Relaxed point defects in Mg2CdTe3 (Cc)

Each is one defect in a periodic cell, named by the atoms that it adds and removes. Nearby atoms may have rearranged, and its site needn't be the most stable one. Unless it was free, the lattice is the bulk crystal's, which may come from another functional.

One Te vacancy (Cd8Mg16Te23, charge +1, atomic moments summing to 0.4 μB), relaxed in r2SCAN+rVV10:
47
Lattice="6.5995 -6.8565 -7.4644 6.5995 6.8565 -7.4644 9.2289 -6.8565 7.4743" pbc="T T T"
Mg 11.833 -1.092 -11.236
Te 10.554 -3.408 -10.334
Te 14.448 -1.243 -10.26
Te 10.55 1.136 -10.24
Mg 10.877 -2.858 -7.708
Mg 14.591 -5.715 -7.485
Cd 14.498 -1.156 -7.401
Mg 10.502 1.295 -7.441
Te 17.203 -5.65 -6.567
Te 13.169 1.193 -6.594
Te 13.198 -3.51 -6.49
Te 9.266 -1.061 -6.498
Te 9.137 3.494 -6.442
Cd 17.137 -5.713 -3.753
Cd 5.364 1.138 -3.768
Cd 13.197 1.165 -3.793
Mg 13.192 -8.033 -3.683
Mg 13.178 -3.406 -3.71
Mg 9.306 -1.125 -3.721
Mg 9.29 3.397 -3.703
Mg 5.206 -3.399 -3.649
Cd 9.205 -5.718 -3.028
Te 3.89 -1.07 -2.896
Te 15.826 -8.024 -2.82
Te 11.945 -5.716 -2.752
Te 15.802 -3.403 -2.826
Te 7.883 -3.323 -2.792
Te 11.899 -1.145 -2.799
Te 7.987 1.129 -2.778
Te 11.885 -10.267 -2.743
Cd 4.741 -2.398 -0.517
Mg 15.167 -12.584 -0.256
Mg 15.856 -3.441 -0.064
Mg 11.917 -10.219 0.038
Cd 15.845 -7.98 -0.02
Mg 11.909 -5.705 0.04
Mg 7.854 -3.319 0.035
Cd 11.818 -1.188 0.038
Te 10.576 -7.969 0.924
Te 14.531 -5.671 0.893
Te 10.5 -3.495 0.931
Te 14.521 -1.204 0.938
Te 14.541 -10.278 1.011
Te 6.681 -1.015 1.049
Mg 10.52 -8.025 3.692
Mg 10.548 -3.391 3.701
Te 9.285 -5.701 4.609

One Mg vacancy (Cd8Mg15Te24, charge -2), relaxed in r2SCAN+rVV10:
47
Lattice="6.5995 -6.8565 -7.4644 6.5995 6.8565 -7.4644 9.2289 -6.8565 7.4743" pbc="T T T"
Mg 11.866 -1.152 -11.321
Te 14.508 -1.156 -10.311
Te 10.609 1.143 -10.263
Te 10.545 -3.37 -10.242
Mg 14.535 -5.723 -7.46
Cd 14.532 -1.141 -7.481
Mg 10.533 1.137 -7.481
Mg 10.531 -3.51 -7.426
Te 9.042 -5.668 -6.642
Te 17.161 -5.688 -6.559
Te 13.18 1.177 -6.557
Te 13.191 -3.464 -6.517
Te 9.263 -1.154 -6.531
Te 9.23 3.408 -6.529
Cd 9.264 -5.695 -3.876
Mg 5.275 -3.424 -3.861
Mg 13.223 -8.01 -3.715
Cd 17.147 -5.706 -3.713
Mg 13.221 -3.417 -3.715
Mg 9.25 -1.149 -3.744
Cd 5.236 1.152 -3.733
Cd 13.35 1.151 -3.694
Mg 9.258 3.432 -3.741
Te 11.875 -10.263 -2.776
Te 15.849 -8.054 -2.798
Te 11.917 -5.715 -2.786
Te 7.901 -3.4 -2.805
Te 15.837 -3.368 -2.767
Te 3.95 -1.194 -2.818
Te 11.875 -1.153 -2.809
Te 7.943 1.143 -2.793
Mg 12.006 -10.286 0.046
Mg 11.888 -5.72 0.012
Mg 7.936 -3.425 -0.024
Cd 15.736 -8.138 0.087
Mg 15.783 -3.299 0.058
Cd 12.021 -1.168 0.074
Cd 3.913 -1.025 0.054
Te 14.593 -10.527 0.891
Te 10.608 -8.017 0.948
Te 14.532 -5.671 0.898
Te 10.549 -3.461 0.949
Te 6.634 -1.15 0.95
Te 14.653 -0.95 0.896
Mg 10.514 -7.89 3.755
Mg 10.522 -3.545 3.759
Te 9.29 -5.717 4.863

One Mg vacancy (Cd8Mg15Te24, charge -1, atomic moments summing to 0.6 μB), relaxed in r2SCAN+rVV10:
47
Lattice="6.5995 -6.8565 -7.4644 6.5995 6.8565 -7.4644 9.2289 -6.8565 7.4743" pbc="T T T"
Mg 11.864 -1.128 -11.35
Te 10.57 -3.358 -10.276
Te 14.494 -1.165 -10.318
Te 10.626 1.144 -10.249
Mg 14.544 -5.72 -7.466
Mg 10.529 -3.454 -7.475
Cd 14.518 -1.152 -7.474
Mg 10.553 1.138 -7.456
Mg 6.555 3.547 -7.413
Te 9.075 -5.675 -6.698
Te 17.174 -5.689 -6.545
Te 13.174 -3.476 -6.525
Te 9.257 -1.141 -6.524
Te 13.208 1.171 -6.497
Te 9.23 3.402 -6.524
Cd 9.198 -5.704 -3.865
Mg 5.281 -3.449 -3.889
Cd 5.247 1.151 -3.752
Mg 17.152 -10.318 -3.685
Mg 13.211 -8.002 -3.723
Cd 17.166 -5.705 -3.702
Mg 13.212 -3.425 -3.727
Mg 9.249 -1.144 -3.737
Mg 9.264 3.424 -3.736
Cd 13.282 1.147 -3.613
Te 15.832 -8.025 -2.783
Te 11.869 -5.713 -2.819
Te 7.893 -3.403 -2.811
Te 15.822 -3.391 -2.758
Te 3.98 -1.208 -2.845
Te 11.872 -1.175 -2.777
Te 7.944 1.143 -2.795
Te 11.875 -10.245 -2.744
Mg 11.862 -5.719 -0.003
Mg 7.924 -3.422 -0.016
Cd 3.922 -1.079 0.011
Mg 12.015 -10.282 0.083
Cd 15.73 -8.116 0.098
Cd 12.02 -1.173 0.111
Te 14.636 -10.547 0.852
Te 14.507 -5.666 0.885
Te 6.624 -1.139 0.943
Te 14.682 -0.92 0.852
Te 10.591 -8.012 0.966
Te 10.538 -3.463 0.968
Mg 10.548 -7.967 3.778
Te 9.33 -5.715 4.836

One Cd vacancy (Cd7Mg16Te24, charge -1, atomic moments summing to 0.6 μB), relaxed in r2SCAN+rVV10:
47
Lattice="6.5995 -6.8565 -7.4644 6.5995 6.8565 -7.4644 9.2289 -6.8565 7.4743" pbc="T T T"
Mg 11.899 -1.14 -11.18
Te 14.547 -1.171 -10.291
Te 10.556 -3.39 -10.235
Te 10.599 1.137 -10.227
Mg 14.483 -5.77 -7.475
Mg 6.73 -5.705 -7.383
Mg 10.496 -3.525 -7.417
Cd 14.511 -1.151 -7.445
Mg 10.481 1.238 -7.412
Mg 6.737 3.428 -7.389
Te 9.376 -5.921 -6.691
Te 17.139 -5.681 -6.554
Te 13.182 1.182 -6.568
Te 9.359 3.61 -6.642
Te 13.179 -3.474 -6.526
Te 9.281 -1.147 -6.544
Mg 13.145 -7.991 -3.868
Cd 9.221 -5.705 -3.91
Mg 9.242 3.432 -3.901
Mg 9.216 -1.133 -3.754
Cd 17.16 -5.7 -3.708
Mg 5.28 -3.402 -3.677
Mg 13.21 -3.447 -3.737
Cd 5.262 1.101 -3.682
Cd 13.2 1.164 -3.729
Te 11.846 -10.233 -2.803
Te 15.779 -8.032 -2.85
Te 11.887 -5.722 -2.806
Te 7.932 -3.416 -2.809
Te 11.865 -1.175 -2.826
Te 7.973 1.178 -2.817
Te 15.815 -3.396 -2.74
Te 3.986 -1.169 -2.645
Mg 11.887 -10.276 -0.013
Cd 15.824 -8.009 0.012
Mg 11.865 -5.725 -0.013
Mg 7.898 -3.363 0
Cd 11.9 -1.15 0.023
Te 6.498 -1.14 0.818
Te 14.499 -5.679 0.932
Te 10.539 -3.468 0.95
Te 14.5 -10.324 0.983
Te 10.607 -8.004 1.011
Te 14.57 -1.14 0.967
Mg 10.571 -3.441 3.746
Mg 10.598 -7.993 3.837
Te 9.262 -5.704 4.729

One interstitial Te atom (Cd8Mg16Te25, charge -2), loosely relaxed in r2SCAN+rVV10:
49
Lattice="6.5995 -6.8565 -7.4644 6.5995 6.8565 -7.4644 9.2289 -6.8565 7.4743" pbc="T T T"
Mg 11.953 -1.081 -11.18
Te 14.688 -1.368 -10.72
Te 10.557 -3.34 -10.297
Te 10.554 1.149 -10.251
Cd 14.987 -1.586 -7.915
Mg 14.653 -5.555 -7.671
Mg 10.604 -3.311 -7.512
Cd 6.667 -1.1 -7.457
Mg 6.677 -5.708 -7.354
Te 13.577 0.658 -7.372
Mg 10.885 1.319 -7.407
Te 9.046 3.473 -6.916
Te 9.327 -5.597 -6.556
Te 13.227 -3.45 -6.618
Te 9.372 -0.984 -6.591
Te 17.143 -5.714 -6.419
Mg 9.685 3.365 -4.1
Mg 12.952 -8.347 -3.856
Mg 13.142 -3.459 -3.836
Mg 9.266 -1.09 -3.808
Cd 5.351 1.215 -3.777
Cd 9.222 -5.667 -3.682
Cd 17.068 -5.831 -3.604
Mg 5.37 -3.418 -3.545
Cd 12.967 1.44 -3.055
Te 8.078 1.286 -2.987
Te 15.732 -3.41 -2.869
Te 15.651 -8.128 -2.806
Te 11.937 -5.8 -2.846
Te 11.873 -1.17 -2.797
Te 3.982 -1.087 -2.843
Te 8.007 -3.302 -2.722
Te 11.665 -10.002 -1.896
Mg 15.651 -3.343 -0.11
Mg 11.821 -5.77 -0.048
Cd 11.761 -1.204 0.041
Cd 4.076 -1.099 0.016
Mg 7.734 -3.55 0.125
Mg 12.024 -10.242 0.73
Te 6.806 -0.904 0.764
Te 14.46 -5.657 0.863
Te 10.465 -3.532 0.968
Te 14.455 -1.082 0.961
Te 14.732 -10.283 1.171
Te 10.627 -7.925 1.238
Te 5.582 -3.932 2.202
Mg 10.536 -3.436 3.746
Mg 10.482 -7.918 3.964
Te 9.187 -5.636 4.829

One interstitial Te atom (Cd8Mg16Te25, charge -1, atomic moments summing to 0.6 μB), loosely relaxed in r2SCAN+rVV10:
49
Lattice="6.5995 -6.8565 -7.4644 6.5995 6.8565 -7.4644 9.2289 -6.8565 7.4743" pbc="T T T"
Mg 12.023 -1.024 -11.067
Te 14.766 -1.409 -10.558
Te 10.44 1.2 -10.378
Te 10.612 -3.316 -10.263
Te 13.354 0.852 -7.922
Cd 14.798 -1.491 -7.682
Mg 14.543 -5.566 -7.629
Mg 10.556 -3.328 -7.489
Cd 6.624 -1.098 -7.465
Mg 10.616 1.309 -7.536
Mg 6.636 -5.702 -7.283
Te 9.068 3.53 -6.786
Te 9.327 -0.996 -6.599
Te 17.078 -5.674 -6.514
Te 9.283 -5.585 -6.493
Te 13.158 -3.441 -6.518
Mg 9.758 3.279 -4.069
Mg 13.111 -8.309 -3.876
Mg 9.326 -1.014 -3.821
Cd 5.361 1.234 -3.767
Mg 17.206 -10.289 -3.686
Cd 16.983 -5.761 -3.707
Mg 13.151 -3.48 -3.73
Cd 9.263 -5.695 -3.629
Mg 5.398 -3.422 -3.583
Cd 13.181 1.235 -2.997
Te 4.022 -1.093 -2.852
Te 8.073 1.292 -2.938
Te 15.729 -8.112 -2.818
Te 11.982 -5.839 -2.822
Te 15.747 -3.373 -2.796
Te 8.067 -3.239 -2.825
Te 11.875 -1.224 -2.691
Te 11.814 -10.081 -2.131
Mg 11.847 -5.74 -0.048
Mg 7.791 -3.437 0.027
Mg 15.659 -3.308 -0.029
Cd 3.983 -1.036 -0.018
Cd 11.755 -1.207 0.147
Mg 11.942 -10.214 0.575
Te 6.69 -0.948 0.805
Te 14.468 -5.643 0.881
Te 10.44 -3.556 1.001
Te 14.633 -10.258 1.122
Te 14.444 -1.072 1.06
Te 10.575 -7.897 1.179
Te 5.812 -4.397 2.111
Mg 10.549 -7.957 3.934
Te 9.348 -5.666 4.899

Te in place of one Mg atom (Cd8Mg15Te25, charge +1, atomic moments summing to 0.6 μB), relaxed in r2SCAN+rVV10:
48
Lattice="6.5995 -6.8565 -7.4644 6.5995 6.8565 -7.4644 9.2289 -6.8565 7.4743" pbc="T T T"
Mg 11.865 -1.081 -11.077
Te 10.563 -3.389 -10.252
Te 14.506 -1.169 -10.276
Te 10.551 1.186 -10.23
Te 6.944 -6.251 -7.707
Mg 14.492 -5.696 -7.467
Mg 10.609 -3.284 -7.493
Mg 10.522 1.178 -7.459
Mg 6.604 3.388 -7.464
Cd 6.588 -1.2 -7.442
Cd 14.533 -1.153 -7.44
Te 13.167 1.174 -6.598
Te 17.099 -5.621 -6.512
Te 13.185 -3.447 -6.503
Te 9.252 -1.101 -6.509
Te 9.205 3.432 -6.504
Te 9.529 -5.66 -6.431
Mg 17.214 -10.148 -3.764
Cd 13.038 1.188 -3.792
Mg 13.192 -7.987 -3.736
Cd 17.11 -5.669 -3.68
Mg 5.29 -3.441 -3.738
Mg 13.203 -3.419 -3.729
Mg 9.224 -1.12 -3.737
Cd 5.298 1.146 -3.721
Mg 9.228 3.424 -3.726
Cd 9.243 -5.68 -3.562
Te 11.839 -10.211 -2.787
Te 15.803 -7.998 -2.793
Te 11.941 -5.699 -2.773
Te 7.894 -3.358 -2.776
Te 15.802 -3.335 -2.758
Te 3.954 -1.168 -2.824
Te 11.852 -1.165 -2.832
Te 7.952 1.153 -2.773
Mg 11.908 -10.302 -0.018
Mg 11.903 -5.73 0.002
Mg 7.939 -3.437 0
Cd 4.066 -1.222 -0.005
Cd 11.669 -1.093 -0.034
Te 14.519 -10.391 0.947
Te 10.62 -8.018 0.906
Te 14.512 -5.722 0.93
Te 10.552 -3.488 0.94
Te 6.699 -1.154 0.96
Te 14.325 -1.32 1.063
Mg 10.591 -8.034 3.668
Te 9.236 -5.66 4.343

Mg in place of one Te atom (Cd8Mg17Te23, charge +2), relaxed in r2SCAN+rVV10:
48
Lattice="6.5995 -6.8565 -7.4644 6.5995 6.8565 -7.4644 9.2289 -6.8565 7.4743" pbc="T T T"
Mg 11.891 -1.057 -11.171
Te 10.54 -3.491 -10.271
Te 14.494 -1.252 -10.264
Te 10.567 1.143 -10.197
Mg 14.536 -5.785 -7.458
Mg 10.719 -3.198 -7.48
Cd 6.608 -1.195 -7.47
Mg 6.65 -5.915 -7.422
Cd 14.52 -1.199 -7.408
Mg 10.58 1.264 -7.412
Mg 6.698 3.377 -7.429
Te 13.237 1.176 -6.568
Te 17.16 -5.681 -6.539
Te 13.216 -3.529 -6.48
Te 9.285 -1.083 -6.52
Te 9.294 3.573 -6.512
Mg 13.196 -7.996 -3.791
Mg 5.3 -3.52 -3.766
Cd 5.427 0.987 -3.845
Cd 13.065 1.156 -3.774
Mg 9.318 3.391 -3.758
Cd 17.136 -5.71 -3.722
Mg 13.235 -3.432 -3.7
Mg 9.317 -1.117 -3.739
Cd 9.205 -5.703 -3.104
Te 11.916 -10.232 -2.758
Te 15.804 -8.025 -2.82
Te 11.938 -5.716 -2.771
Te 7.884 -3.309 -2.774
Te 3.959 -1.223 -2.791
Te 11.921 -1.186 -2.78
Te 8.006 1.14 -2.778
Te 15.829 -3.414 -2.74
Mg 2.725 1.071 -1.737
Mg 11.987 -10.339 0.013
Mg 11.845 -5.708 0.026
Mg 7.782 -3.284 0.042
Cd 11.867 -1.148 0.052
Cd 3.524 -0.54 0.39
Te 14.647 -10.449 0.941
Te 10.624 -8.055 0.877
Te 14.501 -5.72 0.86
Te 10.459 -3.449 0.899
Te 6.381 -1.032 0.917
Te 14.546 -1.25 1.015
Mg 10.583 -8.143 3.617
Mg 10.483 -3.375 3.648
Te 9.337 -5.78 4.68

Mg in place of one Te atom (Cd8Mg17Te23, charge +4), loosely relaxed in r2SCAN+rVV10:
48
Lattice="6.5995 -6.8565 -7.4644 6.5995 6.8565 -7.4644 9.2289 -6.8565 7.4743" pbc="T T T"
Mg 15.91 -3.294 -11.068
Mg 11.889 -1.108 -10.999
Te 14.539 -1.043 -10.28
Te 10.648 1.239 -10.248
Te 10.395 -3.348 -10.049
Mg 7.957 -3.632 -8.422
Mg 11.471 -4.788 -7.867
Mg 10.952 1.691 -7.596
Cd 14.656 -1.06 -7.491
Mg 6.703 3.44 -7.498
Mg 14.744 -5.46 -7.271
Te 9.145 -5.559 -6.532
Te 17.341 -5.632 -6.455
Te 13.226 -3.284 -6.463
Te 9.235 3.409 -6.384
Mg 13.278 -7.93 -3.792
Mg 5.36 -3.349 -3.758
Mg 13.186 -3.385 -3.696
Cd 5.195 1.15 -3.687
Cd 9.327 -5.594 -3.615
Cd 17.196 -5.605 -3.636
Cd 13.183 1.346 -3.644
Mg 9.244 -0.921 -3.018
Te 15.99 -8.096 -2.792
Te 11.991 -5.691 -2.791
Te 7.935 -3.286 -2.805
Te 15.805 -3.342 -2.757
Te 3.948 -1.162 -2.76
Te 11.947 -1.041 -2.839
Te 11.926 -10.084 -2.712
Te 7.836 1.39 -2.632
Cd 15.094 -7.825 -0.173
Mg 11.978 -10.215 0.046
Mg 11.779 -5.646 -0.041
Mg 7.817 -3.256 -0.014
Cd 11.936 -1.092 -0.025
Mg 15.716 -12.988 0.115
Cd 3.876 -1.157 0.075
Te 10.467 -3.358 0.76
Te 14.733 -10.38 0.896
Te 6.602 -0.883 0.893
Te 10.682 -7.954 1.003
Te 6.752 -5.611 1.01
Te 14.4 -5.503 1
Te 14.464 -1.387 1.171
Mg 10.591 -3.532 3.42
Mg 10.571 -7.987 3.754
Te 9.31 -5.655 4.794

Mg in place of one Te atom (Cd8Mg17Te23, charge -4), relaxed in r2SCAN+rVV10:
48
Lattice="6.5995 -6.8565 -7.4644 6.5995 6.8565 -7.4644 9.2289 -6.8565 7.4743" pbc="T T T"
Mg 15.777 -3.311 -11.285
Mg 12.027 -1.134 -11.297
Te 14.613 -1.025 -10.291
Te 10.658 1.149 -10.306
Te 10.634 -3.328 -10.222
Mg 7.048 -5.611 -7.611
Cd 14.464 -1.331 -7.509
Mg 10.453 1.122 -7.476
Mg 6.664 3.565 -7.458
Mg 14.438 -5.704 -7.44
Mg 9.758 -4.109 -7.367
Cd 6.64 -1.139 -7.395
Te 13.138 1.121 -6.667
Te 17.115 -5.654 -6.598
Te 9.317 -1.256 -6.555
Te 9.29 3.493 -6.607
Te 12.968 -3.512 -6.533
Cd 10.934 -6.053 -5.545
Cd 8.222 -5.613 -5.106
Cd 13.111 1.142 -3.859
Cd 17.214 -5.683 -3.751
Mg 13.244 -3.476 -3.77
Mg 5.43 -3.428 -3.832
Mg 9.173 -1.178 -3.771
Mg 13.339 -8.001 -3.735
Cd 5.273 1.165 -3.666
Te 11.842 -1.202 -2.864
Te 11.844 -10.224 -2.848
Te 15.956 -8.056 -2.801
Te 7.985 -3.434 -2.754
Te 15.881 -3.341 -2.808
Te 4.054 -1.221 -2.779
Te 8.007 1.188 -2.794
Te 12.057 -5.753 -2.727
Mg 11.864 -10.242 -0.055
Mg 2.848 -0.495 -0.07
Mg 11.95 -5.749 0.021
Mg 7.902 -3.422 -0.014
Cd 11.867 -1.189 0
Te 14.469 -10.338 0.821
Te 14.528 -1.003 0.83
Te 14.577 -5.608 0.936
Te 10.544 -3.521 0.939
Te 10.595 -7.993 0.957
Te 6.665 -1.169 0.966
Mg 10.685 -7.935 3.749
Mg 10.689 -3.483 3.733
Te 9.187 -5.698 4.516

Mg in place of one Te atom (Cd8Mg17Te23, charge +3, atomic moments summing to 0.3 μB), relaxed in r2SCAN+rVV10:
48
Lattice="6.5995 -6.8565 -7.4644 6.5995 6.8565 -7.4644 9.2289 -6.8565 7.4743" pbc="T T T"
Mg 15.943 -3.42 -11.152
Mg 11.878 -1.075 -11.189
Te 10.527 -3.51 -10.25
Te 14.46 -1.254 -10.233
Te 10.55 1.099 -10.167
Mg 10.905 -2.815 -7.594
Mg 14.575 -5.718 -7.472
Mg 6.657 3.395 -7.481
Cd 14.529 -1.196 -7.381
Mg 10.553 1.237 -7.386
Te 13.216 1.177 -6.579
Te 17.176 -5.671 -6.532
Te 9.233 -1.042 -6.458
Te 9.223 3.485 -6.461
Te 13.228 -3.518 -6.448
Mg 17.087 -10.206 -3.793
Cd 5.498 1.082 -3.839
Cd 13.04 1.155 -3.807
Mg 13.172 -7.993 -3.722
Cd 17.144 -5.715 -3.733
Mg 5.324 -3.609 -3.729
Mg 13.199 -3.429 -3.674
Mg 9.336 -1.123 -3.685
Cd 9.182 -5.71 -3.02
Te 3.968 -1.2 -2.944
Te 15.798 -8.01 -2.827
Te 11.917 -5.713 -2.758
Te 15.81 -3.437 -2.759
Te 11.934 -1.171 -2.751
Te 8.045 1.157 -2.765
Te 11.935 -10.243 -2.725
Te 7.881 -3.303 -2.749
Mg 2.727 1.021 -1.656
Mg 15.279 -12.671 -0.121
Mg 11.922 -10.284 0.048
Cd 15.837 -7.994 -0.032
Mg 11.89 -5.704 0.025
Cd 4.007 -1.2 -0.036
Mg 7.869 -3.342 0.051
Cd 11.81 -1.174 0.075
Te 10.611 -8.001 0.893
Te 14.518 -5.69 0.88
Te 10.494 -3.492 0.937
Te 14.562 -10.311 0.987
Te 14.498 -1.275 1.013
Te 6.591 -1.053 0.97
Mg 10.506 -8.158 3.614
Te 9.354 -5.768 4.666

Mg in place of one Te atom (Cd8Mg17Te23, charge +1, atomic moments summing to 0.3 μB), relaxed in r2SCAN+rVV10:
48
Lattice="6.5995 -6.8565 -7.4644 6.5995 6.8565 -7.4644 9.2289 -6.8565 7.4743" pbc="T T T"
Mg 11.936 -1.047 -11.277
Te 10.622 -3.399 -10.374
Te 14.527 -1.27 -10.288
Te 10.611 1.152 -10.237
Mg 10.449 -3.328 -7.47
Mg 14.423 -5.799 -7.391
Cd 14.503 -1.241 -7.421
Mg 10.637 1.178 -7.444
Mg 6.663 3.388 -7.45
Mg 7.028 -5.856 -7.273
Te 13.288 1.176 -6.565
Te 17.106 -5.689 -6.55
Te 13.075 -3.506 -6.528
Te 9.253 -1.056 -6.519
Te 9.249 3.361 -6.484
Cd 5.415 1.043 -3.869
Mg 13.202 -8.015 -3.828
Mg 5.296 -3.442 -3.752
Mg 13.234 -3.422 -3.751
Cd 13.184 1.154 -3.752
Cd 17.158 -5.712 -3.72
Mg 9.316 -1.1 -3.742
Mg 9.327 3.319 -3.733
Cd 9.232 -5.723 -3.166
Te 11.941 -10.256 -2.753
Te 15.816 -8.038 -2.841
Te 11.962 -5.719 -2.78
Te 15.838 -3.398 -2.776
Te 7.907 -3.323 -2.782
Te 11.935 -1.168 -2.801
Te 3.955 -1.153 -2.742
Te 7.975 1.11 -2.719
Mg 2.837 1.175 -1.631
Mg 12.004 -10.371 0.027
Cd 15.813 -8.062 -0.003
Mg 11.808 -5.713 0.019
Mg 7.771 -3.238 0.047
Cd 11.908 -1.113 0.039
Cd 3.123 -0.647 0.595
Te 14.465 -5.717 0.83
Te 10.619 -8.08 0.883
Te 10.467 -3.411 0.878
Te 6.236 -1.062 0.9
Te 14.608 -1.143 0.912
Te 14.673 -10.475 0.954
Mg 10.598 -8.073 3.644
Mg 10.564 -3.379 3.637
Te 9.411 -5.731 4.747

Mg in place of one Te atom (Cd8Mg17Te23, charge -3, atomic moments summing to 0.3 μB), relaxed in r2SCAN+rVV10:
48
Lattice="6.5995 -6.8565 -7.4644 6.5995 6.8565 -7.4644 9.2289 -6.8565 7.4743" pbc="T T T"
Mg 15.79 -3.313 -11.298
Mg 11.986 -1.139 -11.25
Te 14.588 -1.041 -10.299
Te 10.639 1.151 -10.274
Te 10.606 -3.354 -10.23
Mg 14.468 -5.731 -7.469
Mg 7.005 -5.644 -7.507
Mg 9.861 -4.165 -7.454
Cd 14.383 -1.286 -7.515
Mg 10.419 1.151 -7.455
Mg 6.642 3.526 -7.458
Cd 6.642 -1.161 -7.402
Te 17.131 -5.658 -6.596
Te 12.974 -3.548 -6.551
Te 9.328 -1.303 -6.578
Te 13.108 1.146 -6.638
Te 9.281 3.592 -6.626
Cd 10.989 -6.017 -5.475
Cd 8.25 -5.604 -4.993
Mg 13.358 -8.013 -3.75
Mg 13.262 -3.468 -3.772
Mg 5.39 -3.428 -3.799
Mg 9.186 -1.184 -3.792
Cd 13.138 1.15 -3.818
Cd 17.202 -5.684 -3.748
Cd 5.293 1.168 -3.684
Te 11.849 -10.215 -2.852
Te 11.853 -1.204 -2.871
Te 15.96 -8.063 -2.804
Te 7.964 -3.425 -2.769
Te 15.884 -3.338 -2.807
Te 4.011 -1.197 -2.821
Te 8.02 1.183 -2.825
Te 12.108 -5.756 -2.716
Mg 3.043 -0.402 -0.165
Mg 11.86 -10.235 -0.061
Mg 11.925 -5.756 0.027
Mg 7.901 -3.428 -0.023
Cd 11.875 -1.17 -0.021
Te 14.461 -10.343 0.855
Te 10.522 -7.993 0.918
Te 14.566 -5.639 0.93
Te 10.544 -3.508 0.923
Te 6.635 -1.171 0.94
Te 14.536 -1.034 0.87
Mg 10.635 -7.933 3.7
Mg 10.66 -3.491 3.71
Te 9.204 -5.703 4.593

Cd in place of one Te atom (Cd9Mg16Te23, charge +2), relaxed in r2SCAN+rVV10:
48
Lattice="6.5995 -6.8565 -7.4644 6.5995 6.8565 -7.4644 9.2289 -6.8565 7.4743" pbc="T T T"
Mg 11.849 -1.084 -11.188
Te 10.53 -3.425 -10.299
Te 14.468 -1.247 -10.276
Te 10.558 1.144 -10.207
Cd 9.272 -5.776 -8.29
Mg 14.572 -5.697 -7.505
Mg 10.683 -3.196 -7.541
Cd 14.483 -1.186 -7.42
Mg 10.557 1.142 -7.43
Te 13.203 1.19 -6.585
Te 17.169 -5.671 -6.546
Te 13.176 -3.518 -6.499
Te 9.256 -1.134 -6.493
Te 9.204 3.397 -6.497
Cd 13.149 1.149 -3.777
Cd 5.382 1.165 -3.798
Mg 13.185 -8.014 -3.713
Cd 17.135 -5.704 -3.731
Mg 5.276 -3.504 -3.732
Mg 13.203 -3.412 -3.721
Mg 9.305 -1.118 -3.721
Mg 9.323 3.415 -3.718
Cd 9.198 -5.712 -3.067
Te 3.938 -1.144 -2.925
Te 11.906 -10.257 -2.758
Te 15.815 -8.024 -2.837
Te 11.936 -5.709 -2.782
Te 15.813 -3.398 -2.794
Te 7.874 -3.314 -2.77
Te 11.905 -1.165 -2.795
Te 7.991 1.151 -2.804
Mg 15.565 -12.576 -0.076
Cd 4.142 -1.448 -0.127
Mg 11.909 -10.279 0.02
Cd 15.843 -7.978 -0.028
Mg 11.892 -5.72 0.016
Mg 7.92 -3.365 0.033
Mg 15.843 -3.418 -0.035
Cd 11.885 -1.137 0.036
Te 10.579 -8.004 0.896
Te 14.521 -5.671 0.882
Te 10.548 -3.463 0.909
Te 14.542 -10.284 0.976
Te 14.57 -1.166 0.985
Te 6.641 -1.069 0.968
Mg 10.498 -8.046 3.648
Mg 10.524 -3.393 3.666
Te 9.291 -5.718 4.637

Cd in place of one Te atom (Cd9Mg16Te23, charge +4), relaxed in r2SCAN+rVV10:
48
Lattice="6.5995 -6.8565 -7.4644 6.5995 6.8565 -7.4644 9.2289 -6.8565 7.4743" pbc="T T T"
Mg 11.958 -0.915 -11.253
Mg 15.952 -3.393 -11.103
Te 10.583 -3.361 -10.301
Te 14.457 -1.248 -10.184
Te 10.51 1.117 -10.136
Mg 10.97 -2.765 -7.629
Mg 14.611 -5.697 -7.468
Cd 6.631 -1.103 -7.473
Mg 6.644 3.411 -7.474
Cd 14.523 -1.202 -7.327
Mg 10.503 1.155 -7.349
Te 13.184 1.184 -6.611
Te 17.2 -5.667 -6.524
Te 13.233 -3.537 -6.429
Te 9.234 -1.127 -6.414
Te 9.197 3.413 -6.412
Cd 12.8 1.146 -3.887
Mg 17.054 -10.102 -3.789
Mg 5.376 -3.713 -3.772
Cd 5.587 1.132 -3.826
Mg 13.143 -7.984 -3.667
Cd 17.123 -5.716 -3.743
Mg 13.18 -3.442 -3.666
Mg 9.333 -1.167 -3.648
Cd 9.167 -5.701 -2.948
Te 3.999 -1.235 -2.886
Te 15.762 -7.964 -2.777
Te 11.932 -10.237 -2.677
Te 11.895 -5.707 -2.732
Te 15.78 -3.471 -2.734
Te 7.851 -3.304 -2.683
Te 11.926 -1.195 -2.717
Te 8.098 1.15 -2.745
Cd 2.686 1.115 -2.296
Mg 15.038 -12.586 -0.241
Cd 4.361 -1.754 -0.149
Mg 11.915 -5.71 0.041
Mg 11.878 -10.236 0.099
Mg 7.945 -3.363 0.114
Cd 11.834 -1.171 0.109
Te 14.527 -5.675 0.917
Te 14.526 -10.25 0.992
Te 10.597 -7.959 0.956
Te 10.556 -3.497 0.967
Te 14.544 -1.216 0.979
Te 6.704 -1.059 1.033
Mg 10.441 -8.204 3.658
Te 9.219 -5.724 4.579
